Relaxed crystal structures

FeIn2 (P4/mmm), relaxed in r2SCAN:
{"group": "P4/mmm", "cell": {"a": 4.549, "c": 3.012}, "sites": [["Fe", "1a", 0, 0, 0], ["In", "2e", 0, 0.5, 0.5]]}

FeZn2 (I4/mmm), relaxed in r2SCAN:
{"group": "I4/mmm", "cell": {"a": 2.593, "c": 11.643}, "sites": [["Fe", "2a", 0, 0, 0], ["Zn", "4e", 0, 0, 0.3374]]}
